Relaxed structures from a DFT study of gaseous SrCp2; name: bis(cyclopentadienyl)strontium

They can include metastable forms and fragments. An ion may have rearranged or come apart. Learned potentials proposed many of the starting structures.

The neutral form of SrCp2 (10 C, 10 H and 1 Sr atoms, singlet), relaxed in ωB97X-D3(BJ):
21
pbc="F F F"
Sr 0.002 0.034 -0.027
C 2.571 0.759 -0.779
C 2.487 1.096 0.597
C 2.41 -0.111 1.339
C 2.448 -1.193 0.423
C 2.547 -0.655 -0.886
H 2.688 1.464 -1.606
H 2.526 2.105 1.014
H 2.381 -0.193 2.429
H 2.451 -2.254 0.683
H 2.641 -1.231 -1.811
C -2.527 -0.782 0.766
C -2.542 0.63 0.903
C -2.488 1.196 -0.397
C -2.441 0.135 -1.337
C -2.464 -1.088 -0.618
H -2.602 -1.507 1.581
H -2.632 1.183 1.841
H -2.531 2.262 -0.634
H -2.439 0.24 -2.424
H -2.484 -2.089 -1.055

The cation of SrCp2 (10 C, 10 H and 1 Sr atoms, charge +1, doublet), relaxed in ωB97X-D3(BJ):
21
pbc="F F F"
Sr 0.059 -0.397 1.267
C 1.541 0.616 -0.774
C 2.12 1.129 0.416
C 2.706 0.047 1.119
C 2.482 -1.143 0.366
C 1.767 -0.792 -0.802
H 1.104 1.211 -1.577
H 2.17 2.182 0.701
H 3.285 0.121 2.042
H 2.862 -2.137 0.611
H 1.5 -1.469 -1.616
C -2.181 -1.138 -0.427
C -2.791 -0.494 0.676
C -2.446 0.926 0.641
C -1.701 1.143 -0.493
C -1.541 -0.149 -1.185
H -2.29 -2.189 -0.7
H -3.454 -0.964 1.407
H -2.801 1.681 1.345
H -1.331 2.101 -0.862
H -1.062 -0.285 -2.155

The anion of SrCp2 (10 C, 10 H and 1 Sr atoms, charge -1, doublet), relaxed in ωB97X-D3(BJ):
21
pbc="F F F"
Sr -0.07 0.578 0.908
C -0.097 2.847 -0.783
C -0.696 1.809 -1.545
C 0.309 0.861 -1.86
C 1.527 1.307 -1.289
C 1.276 2.537 -0.626
H -0.603 3.729 -0.386
H -1.744 1.759 -1.85
H 0.167 -0.059 -2.431
H 2.492 0.8 -1.361
H 2.01 3.14 -0.087
C -1.618 -1.734 1.389
C -1.071 -1.913 0.093
C 0.325 -2.116 0.231
C 0.64 -2.06 1.612
C -0.561 -1.825 2.329
H -2.671 -1.565 1.626
H -1.627 -1.899 -0.848
H 1.032 -2.282 -0.585
H 1.633 -2.189 2.051
H -0.654 -1.725 3.412
